Relaxed structures: P-31m Ta2N(11-2-1) on P63/mmc Cr2AlC(0001)

2 cells of Ta2N(11-2-1) on 15 of Cr2AlC(0001), with [2-1-13] along [5-4-10]; the film is strained by +3.7% and −2.2% in the plane and −0.2% along its normal. The learned potential PET-MAD placed the film on the substrate, for up to three pairs of terminations. DFT then relaxed up to 6 Å on each side of the interface, with the rest of the substrate held and the rest of the film rigid, and the same atoms of each slab alone.

The strained slab of P-31m Ta2N(11-2-1) alone (30 N and 60 Ta atoms), relaxed in r2SCAN+rVV10:
90
Lattice="-1.4121 7.3376 0 -14.1211 0 0 0 0 24" pbc="T T F"
N -11.294 1.855 6.825
N -4.233 1.855 6.825
N -14.592 6.746 6.771
N -7.531 6.746 6.771
Ta -9.573 6.588 6.938
Ta -2.513 6.588 6.938
Ta -13.43 1.629 6.977
Ta -6.369 1.63 6.977
Ta -11.559 3.976 6.974
Ta -4.498 3.976 6.974
Ta -9.203 2.006 7.194
Ta -2.143 2.006 7.194
Ta -14.371 4.551 7.177
Ta -7.31 4.551 7.177
Ta -12.563 7.011 7.243
Ta -5.503 7.011 7.243
N -11.073 5.738 8.095
N -4.012 5.738 8.095
Ta -11.459 1.937 9.13
Ta -4.398 1.937 9.13
Ta -9.612 4.44 9.084
Ta -2.551 4.44 9.084
Ta -14.739 6.865 9.115
Ta -7.679 6.865 9.116
N -9.351 2.244 9.27
N -2.291 2.244 9.27
N -14.558 4.633 9.271
N -7.497 4.633 9.271
Ta -9.178 0.016 9.482
Ta -2.117 0.016 9.482
Ta -14.326 2.451 9.511
Ta -7.266 2.451 9.511
Ta -12.465 4.899 9.482
Ta -5.404 4.899 9.482
N -12.89 1.187 10.47
N -5.829 1.187 10.47
Ta -9.595 2.401 11.431
Ta -2.534 2.401 11.431
Ta -14.776 4.838 11.407
Ta -7.715 4.838 11.407
Ta -12.876 7.258 11.439
Ta -5.815 7.258 11.439
N -9.362 0.189 11.613
N -2.302 0.189 11.613
N -12.671 5.058 11.602
N -5.61 5.058 11.602
Ta -7.271 0.431 11.801
Ta -0.21 0.431 11.801
Ta -12.447 2.854 11.793
Ta -5.386 2.854 11.793
Ta -10.559 5.312 11.799
Ta -3.499 5.312 11.799
N -9.126 4.05 12.767
N -2.066 4.05 12.767
Ta -12.85 5.221 13.748
Ta -5.789 5.221 13.748
Ta -9.546 0.32 13.762
Ta -2.486 0.32 13.762
Ta -7.704 2.801 13.761
Ta -0.644 2.801 13.761
N -7.478 0.586 13.958
N -0.418 0.586 13.958
N -12.666 3.019 13.956
N -5.605 3.019 13.956
Ta -10.579 3.289 14.095
Ta -3.518 3.289 14.095
Ta -8.713 5.703 14.104
Ta -1.652 5.703 14.104
Ta -12.444 0.803 14.171
Ta -5.383 0.803 14.171
N -12.385 6.816 15.074
N -5.324 6.816 15.074
Ta -10.885 5.546 15.958
Ta -3.825 5.546 15.958
Ta -7.609 0.687 16.122
Ta -0.548 0.687 16.122
Ta -12.803 3.185 16.089
Ta -5.742 3.185 16.089
Ta -10.495 1.203 16.221
Ta -3.434 1.203 16.221
Ta -13.852 5.977 16.287
Ta -6.792 5.977 16.287
N -10.704 3.362 16.379
N -3.643 3.362 16.379
Ta -8.597 3.565 16.378
Ta -1.536 3.565 16.378
N -8.836 5.776 16.424
N -1.776 5.776 16.424
N -14.284 2.354 17.181
N -7.223 2.354 17.181

The interface (30 Al, 30 C, 60 Cr, 30 N and 60 Ta atoms), relaxed in r2SCAN+rVV10:
210
Lattice="-1.4121 7.3376 0 -14.1211 0 0 0 0 35.84" pbc="T T F"
Al -14.126 1.637 6.697
Al -11.302 1.637 6.697
Al -8.477 1.637 6.697
Al -5.653 1.637 6.697
Al -2.829 1.637 6.697
Al -12.714 4.082 6.697
Al -9.89 4.082 6.697
Al -7.065 4.082 6.697
Al -4.241 4.082 6.697
Al -1.417 4.082 6.697
Al -14.126 6.528 6.697
Al -11.302 6.528 6.697
Al -8.477 6.528 6.697
Al -5.653 6.528 6.697
Al -2.829 6.528 6.697
Cr -12.709 0.818 8.873
Cr -9.885 0.818 8.873
Cr -7.061 0.818 8.873
Cr -4.237 0.818 8.873
Cr -1.412 0.818 8.873
Cr -14.121 3.264 8.873
Cr -11.297 3.264 8.873
Cr -8.473 3.264 8.873
Cr -5.649 3.264 8.873
Cr -2.824 3.264 8.873
Cr -12.709 5.71 8.873
Cr -9.885 5.71 8.873
Cr -7.061 5.71 8.873
Cr -4.237 5.71 8.873
Cr -1.412 5.71 8.873
C -11.297 0.004 9.931
C -8.473 0.004 9.931
C -5.649 0.004 9.931
C -2.824 0.004 9.931
C 0 0.004 9.931
C -12.709 2.45 9.931
C -9.885 2.45 9.931
C -7.061 2.45 9.931
C -4.236 2.45 9.931
C -1.412 2.45 9.931
C -14.121 4.895 9.931
C -11.297 4.895 9.931
C -8.473 4.895 9.931
C -5.649 4.895 9.931
C -2.824 4.895 9.931
Cr -14.12 1.633 11.012
Cr -11.296 1.633 11.012
Cr -8.472 1.633 11.012
Cr -5.647 1.633 11.012
Cr -2.823 1.633 11.012
Cr -12.708 4.079 11.012
Cr -9.884 4.079 11.012
Cr -7.06 4.079 11.012
Cr -4.235 4.079 11.012
Cr -1.411 4.079 11.012
Cr -14.12 6.525 11.012
Cr -11.296 6.525 11.012
Cr -8.472 6.525 11.012
Cr -5.647 6.525 11.012
Cr -2.823 6.525 11.012
Al -12.731 0.852 13.036
Al -14.174 3.26 13.041
Al -11.262 3.28 13.033
Al -12.701 5.739 13.02
Al -9.856 0.846 13.055
Al -7.027 0.819 13.127
Al -1.468 0.806 13.102
Al -2.884 3.226 13.122
Al -8.43 3.285 13.099
Al -9.856 5.719 13.073
Al -7.032 5.691 13.138
Al -4.28 5.663 13.14
Al -1.466 5.68 13.067
Al -4.244 0.782 13.162
Al -5.651 3.236 13.164
Cr -12.701 4.099 14.997
Cr -14.128 6.559 15.022
Cr -14.135 1.65 15.102
Cr -11.304 1.689 15.062
Cr -9.873 4.102 15.143
Cr -11.296 6.557 15.081
Cr -8.429 1.673 15.182
Cr -1.462 4.016 15.158
Cr -8.446 6.501 15.195
Cr -2.857 6.485 15.161
Cr -2.844 1.586 15.321
Cr -7.027 4.073 15.333
Cr -5.625 1.591 15.359
Cr -4.263 4.029 15.366
Cr -5.644 6.447 15.375
C -14.108 4.889 16.027
C -14.063 0.007 16.082
C -11.333 0.038 16.13
C -8.506 0.026 16.136
C -12.704 2.5 16.105
C -11.356 4.903 16.092
C -9.944 2.488 16.189
C -1.381 2.432 16.29
C -8.529 4.847 16.287
C -2.777 4.806 16.283
C -7.079 2.445 16.377
C -7.07 7.283 16.392
C -4.209 7.31 16.37
C -4.198 2.369 16.485
C -5.628 4.865 16.517
Cr -9.95 0.855 17.133
Cr -12.774 5.708 17.078
Cr -12.701 0.915 17.191
Cr -14.051 3.335 17.173
Cr -11.368 3.343 17.245
Cr -1.337 5.726 17.174
Cr -1.212 0.731 17.3
Cr -10.002 5.746 17.269
Cr -7.182 0.734 17.373
Cr -8.607 3.189 17.409
Cr -4.227 0.704 17.547
Cr -2.693 3.144 17.546
Cr -5.655 3.223 17.474
Cr -7.251 5.678 17.493
Cr -3.983 5.732 17.462
N -8.858 6.453 18.598
N -2.324 6.461 18.576
Ta -9.064 0.297 19.498
N -9.27 2.537 19.546
Ta -14.354 2.646 19.482
Ta -12.283 5.197 19.478
Ta -5.477 5.349 19.541
Ta -2.12 0.406 19.65
N -2.305 2.639 19.605
Ta -7.205 2.728 19.591
N -4.163 0.272 19.654
Ta -11.344 2.174 19.671
Ta -9.46 4.688 19.723
Ta -14.636 7.149 19.657
Ta -2.491 4.805 19.817
N -12.54 7.334 19.75
Ta -4.347 2.416 19.881
Ta -7.592 7.312 19.898
N -12.83 3.495 20.712
N -5.789 3.639 20.863
Ta -14.286 4.845 21.739
Ta -3.962 0.034 21.845
Ta -9.149 2.423 21.8
Ta -7.247 4.898 21.797
Ta -12.429 7.292 21.815
Ta -2.092 2.464 21.852
N -9.345 4.653 21.941
N -14.52 7.047 21.919
N -2.272 4.667 21.964
N -7.476 7.115 21.997
Ta -13.284 1.92 22.1
Ta -11.436 4.371 22.1
Ta -6.26 1.99 22.181
Ta -4.372 4.463 22.167
Ta -9.577 6.828 22.151
Ta -2.467 6.854 22.167
N -9.582 0.78 23.139
N -2.501 0.776 23.157
Ta -11.016 2.035 24.108
Ta -3.956 2.035 24.108
Ta -9.14 4.49 24.103
Ta -2.079 4.49 24.103
Ta -14.319 6.921 24.111
Ta -7.258 6.921 24.111
N -13.111 1.802 24.293
N -6.051 1.802 24.293
N -11.228 4.246 24.288
N -4.167 4.246 24.288
Ta -8.138 1.55 24.476
Ta -1.077 1.55 24.476
Ta -13.322 4.007 24.474
Ta -6.261 4.007 24.474
Ta -11.434 6.465 24.468
Ta -4.374 6.465 24.468
N -14.756 5.267 25.441
N -7.696 5.267 25.441
Ta -12.915 1.672 26.422
Ta -5.855 1.672 26.422
Ta -11.038 4.083 26.416
Ta -3.977 4.083 26.416
Ta -9.122 6.526 26.421
Ta -2.062 6.526 26.421
N -7.946 1.392 26.642
N -0.885 1.392 26.642
N -11.218 6.31 26.642
N -4.158 6.31 26.642
Ta -10.056 1.184 26.821
Ta -2.995 1.184 26.821
Ta -8.134 3.619 26.781
Ta -1.073 3.619 26.781
Ta -13.312 6.037 26.772
Ta -6.251 6.037 26.772
N -11.501 2.494 27.77
N -4.441 2.494 27.77
Ta -13.013 3.772 28.638
Ta -5.953 3.772 28.638
Ta -7.763 1.325 28.724
Ta -0.702 1.325 28.724
Ta -11.076 6.076 28.71
Ta -4.015 6.076 28.71
Ta -8.214 5.726 28.927
Ta -1.153 5.726 28.927
Ta -12.001 0.798 28.978
Ta -4.94 0.798 28.978
Ta -10.067 3.341 29.032
Ta -3.006 3.341 29.032
N -13.178 5.991 29.041
N -6.117 5.991 29.041
N -8.022 3.548 29.08
N -0.961 3.548 29.08

The strained slab of P-31m Ta2N(11-2-1) alone (30 N and 60 Ta atoms), relaxed in r2SCAN+rVV10:
90
Lattice="-1.4121 7.3376 0 -14.1211 0 0 0 0 24" pbc="T T F"
N -9.126 6.449 6.788
N -2.066 6.449 6.788
N -11.224 0.142 7.618
N -4.163 0.142 7.618
Ta -9.096 0.32 7.639
Ta -2.036 0.32 7.639
N -9.35 2.567 7.569
N -2.29 2.567 7.569
Ta -14.368 2.694 7.773
Ta -7.307 2.694 7.773
Ta -12.369 5.335 7.827
Ta -5.308 5.335 7.827
Ta -9.534 4.809 7.87
Ta -2.473 4.809 7.87
Ta -14.732 7.266 7.894
Ta -7.672 7.266 7.894
Ta -11.368 2.304 8.017
Ta -4.307 2.304 8.017
N -12.853 3.566 8.905
N -5.793 3.566 8.905
Ta -11.07 0.048 9.911
Ta -4.009 0.048 9.911
Ta -9.21 2.444 9.896
Ta -2.15 2.444 9.896
Ta -14.329 4.868 9.863
Ta -7.268 4.868 9.863
N -9.37 4.671 10.035
N -2.309 4.671 10.035
N -14.58 7.075 10.033
N -7.519 7.075 10.033
Ta -9.608 6.855 10.232
Ta -2.548 6.855 10.232
Ta -13.327 1.941 10.257
Ta -6.267 1.941 10.257
Ta -11.445 4.381 10.255
Ta -4.384 4.381 10.255
N -9.613 0.774 11.242
N -2.552 0.774 11.242
Ta -11.046 2.021 12.204
Ta -3.985 2.021 12.204
Ta -9.169 4.475 12.199
Ta -2.109 4.475 12.199
Ta -14.348 6.906 12.207
Ta -7.288 6.906 12.207
N -13.141 1.788 12.388
N -6.081 1.788 12.388
N -11.258 4.231 12.384
N -4.197 4.231 12.384
Ta -8.168 1.536 12.572
Ta -1.107 1.536 12.572
Ta -13.352 3.992 12.57
Ta -6.291 3.992 12.57
Ta -11.464 6.45 12.564
Ta -4.404 6.45 12.564
N -14.786 5.252 13.537
N -7.726 5.252 13.537
Ta -12.945 1.658 14.518
Ta -5.885 1.658 14.518
Ta -11.068 4.068 14.512
Ta -4.007 4.068 14.512
Ta -9.152 6.511 14.517
Ta -2.091 6.511 14.517
N -7.976 1.377 14.737
N -0.915 1.377 14.737
N -11.248 6.295 14.737
N -4.188 6.295 14.737
Ta -10.086 1.169 14.917
Ta -3.025 1.169 14.917
Ta -8.164 3.604 14.876
Ta -1.103 3.604 14.876
Ta -13.342 6.023 14.868
Ta -6.281 6.023 14.868
N -11.531 2.479 15.865
N -4.47 2.479 15.865
Ta -13.043 3.757 16.734
Ta -5.982 3.757 16.734
Ta -7.792 1.31 16.82
Ta -0.732 1.31 16.82
Ta -11.105 6.062 16.805
Ta -4.045 6.062 16.805
Ta -8.243 5.712 17.022
Ta -1.183 5.712 17.022
Ta -12.031 0.784 17.073
Ta -4.97 0.784 17.073
Ta -10.097 3.326 17.128
Ta -3.036 3.326 17.128
N -13.207 5.977 17.136
N -6.147 5.977 17.136
N -8.052 3.533 17.176
N -0.991 3.533 17.176

The interface (30 Al, 30 C, 60 Cr, 30 N and 60 Ta atoms), relaxed in r2SCAN+rVV10:
210
Lattice="-1.4121 7.3376 0 -14.1211 0 0 0 0 38.4" pbc="T T F"
Cr -14.119 1.631 7.618
Cr -11.295 1.631 7.618
Cr -8.47 1.631 7.618
Cr -5.646 1.631 7.618
Cr -2.822 1.631 7.618
Cr -12.707 4.077 7.618
Cr -9.883 4.077 7.618
Cr -7.058 4.077 7.618
Cr -4.234 4.077 7.618
Cr -1.41 4.077 7.618
Cr -14.119 6.523 7.618
Cr -11.295 6.523 7.618
Cr -8.47 6.523 7.618
Cr -5.646 6.523 7.618
Cr -2.822 6.523 7.618
C -14.12 0.001 8.629
C -11.295 0.001 8.629
C -8.471 0.001 8.629
C -5.647 0.001 8.629
C -2.823 0.001 8.629
C -12.707 2.447 8.629
C -9.883 2.447 8.629
C -7.059 2.447 8.629
C -4.235 2.447 8.629
C -1.41 2.447 8.629
C -14.12 4.893 8.629
C -11.295 4.893 8.629
C -8.471 4.893 8.629
C -5.647 4.893 8.629
C -2.823 4.893 8.629
Cr -12.705 0.817 9.723
Cr -9.881 0.817 9.723
Cr -7.057 0.817 9.723
Cr -4.232 0.817 9.723
Cr -1.408 0.817 9.723
Cr -14.117 3.262 9.723
Cr -11.293 3.262 9.723
Cr -8.469 3.262 9.723
Cr -5.645 3.262 9.723
Cr -2.82 3.262 9.723
Cr -12.705 5.708 9.723
Cr -9.881 5.708 9.723
Cr -7.057 5.708 9.723
Cr -4.232 5.708 9.723
Cr -1.408 5.708 9.723
Al -14.121 1.631 11.822
Al -11.297 1.631 11.822
Al -8.473 1.631 11.822
Al -5.649 1.631 11.822
Al -2.824 1.631 11.822
Al -12.709 4.076 11.822
Al -9.885 4.076 11.822
Al -7.061 4.076 11.822
Al -4.236 4.076 11.822
Al -1.412 4.076 11.822
Al -14.121 6.522 11.822
Al -11.297 6.522 11.822
Al -8.473 6.522 11.822
Al -5.649 6.522 11.822
Al -2.824 6.522 11.822
Cr -12.705 0.823 13.909
Cr -9.892 0.822 13.919
Cr -7.076 0.817 13.905
Cr -4.247 0.815 13.882
Cr -1.408 0.819 13.883
Cr -14.112 3.267 13.899
Cr -11.305 3.267 13.926
Cr -8.484 3.261 13.918
Cr -5.662 3.265 13.897
Cr -2.823 3.261 13.878
Cr -12.708 5.714 13.914
Cr -9.899 5.708 13.918
Cr -7.073 5.703 13.902
Cr -4.243 5.707 13.884
Cr -1.4 5.713 13.888
C -2.825 0.001 14.944
C -4.238 2.446 14.945
C -1.413 2.444 14.949
C -2.817 4.891 14.937
C -14.114 0.006 14.959
C -11.302 0.007 14.991
C -8.48 0.008 14.99
C -9.894 2.447 15.001
C -12.711 2.454 14.99
C -7.062 2.454 14.983
C -14.124 4.903 14.972
C -11.305 4.9 15
C -8.478 4.888 14.987
C -5.65 4.897 14.968
C -7.067 7.337 14.961
Cr -14.127 1.638 16.026
Cr -5.642 1.632 16.017
Cr -2.826 1.629 16
Cr -7.055 4.088 16.048
Cr -4.217 4.08 16.001
Cr -1.411 4.071 16.006
Cr -8.483 6.523 16.037
Cr -5.648 6.536 16.013
Cr -2.811 6.523 15.991
Cr -11.309 1.632 16.07
Cr -8.471 1.641 16.055
Cr -12.73 4.096 16.061
Cr -9.899 4.08 16.061
Cr -14.123 6.534 16.053
Cr -11.306 6.539 16.063
Al -1.574 0.713 18.007
Al -4.284 5.609 17.994
Al -6.926 0.767 18.062
Al -5.542 3.129 18.077
Al -2.813 3.218 18.113
Al -14.249 3.259 18.101
Al -11.335 3.263 18.084
Al -9.84 5.678 18.068
Al -7.03 5.689 18.147
Al -1.474 5.659 18.08
Al -4.239 0.745 18.21
Al -12.783 0.908 18.244
Al -9.842 0.89 18.199
Al -8.404 3.309 18.201
Al -12.775 5.82 18.167
Ta -7.974 1.636 20.442
Ta -0.606 1.603 20.371
Ta -12.981 4.077 20.395
Ta -6.012 4.292 20.45
Ta -11.196 6.503 20.477
Ta -4.108 6.672 20.5
Ta -1.88 4.551 20.62
Ta -10.798 2.15 20.673
Ta -3.777 2.261 20.659
N -10.964 4.347 20.697
N -3.982 4.473 20.678
Ta -8.932 4.669 20.715
Ta -14.095 6.847 20.695
N -9.127 6.83 20.678
N -2.062 6.771 20.667
Ta -7.043 7.05 20.708
N -14.509 3.322 21.663
N -7.467 3.362 21.681
Ta -13.061 2.005 22.687
Ta -6.013 2.077 22.684
Ta -2.213 6.919 22.743
N -10.957 2.249 22.843
N -3.901 2.283 22.835
Ta -11.182 4.479 22.766
Ta -4.122 4.514 22.766
Ta -9.285 6.94 22.755
N -14.226 7.145 22.838
N -7.182 7.216 22.846
Ta -8.867 2.527 23.049
Ta -1.799 2.503 23.019
Ta -14.045 4.918 23.034
Ta -10.744 0.07 23.055
Ta -3.695 0.111 23.081
Ta -6.995 4.986 23.056
N -10.721 6.154 24.075
N -3.66 6.169 24.075
Ta -5.983 0.015 25.035
Ta -11.165 2.427 25.008
Ta -4.1 2.439 25.011
Ta -9.277 4.882 25.042
Ta -2.217 4.875 25.044
Ta -14.455 7.331 25.026
N -9.072 2.678 25.183
N -2.005 2.678 25.161
N -14.242 5.13 25.182
N -7.18 5.145 25.195
Ta -8.856 0.477 25.386
Ta -1.796 0.477 25.386
Ta -14.03 2.936 25.392
Ta -6.969 2.936 25.392
Ta -12.153 5.392 25.394
Ta -5.092 5.392 25.394
N -12.596 1.673 26.36
N -5.536 1.673 26.36
Ta -9.259 2.844 27.341
Ta -2.198 2.844 27.341
Ta -11.174 0.424 27.354
Ta -4.114 0.424 27.354
Ta -14.428 5.281 27.355
Ta -7.368 5.281 27.355
N -9.075 0.642 27.549
N -2.014 0.642 27.549
N -12.36 5.547 27.551
N -5.3 5.547 27.551
Ta -14.049 0.912 27.688
Ta -6.988 0.912 27.688
Ta -12.183 3.326 27.697
Ta -5.122 3.326 27.697
Ta -10.265 5.764 27.764
Ta -3.205 5.764 27.764
N -8.795 4.44 28.667
N -1.734 4.44 28.667
Ta -14.355 3.17 29.551
Ta -7.295 3.17 29.551
Ta -9.212 0.808 29.682
Ta -2.152 0.808 29.682
Ta -12.491 5.648 29.715
Ta -5.43 5.648 29.715
Ta -8.316 6.164 29.814
Ta -1.256 6.164 29.814
Ta -10.262 3.6 29.88
Ta -3.201 3.6 29.88
N -14.174 0.986 29.972
N -7.113 0.986 29.972
Ta -12.067 1.189 29.971
Ta -5.006 1.189 29.971
N -12.306 3.399 30.017
N -5.246 3.399 30.017
N -12.105 7.315 30.774
N -5.045 7.315 30.774
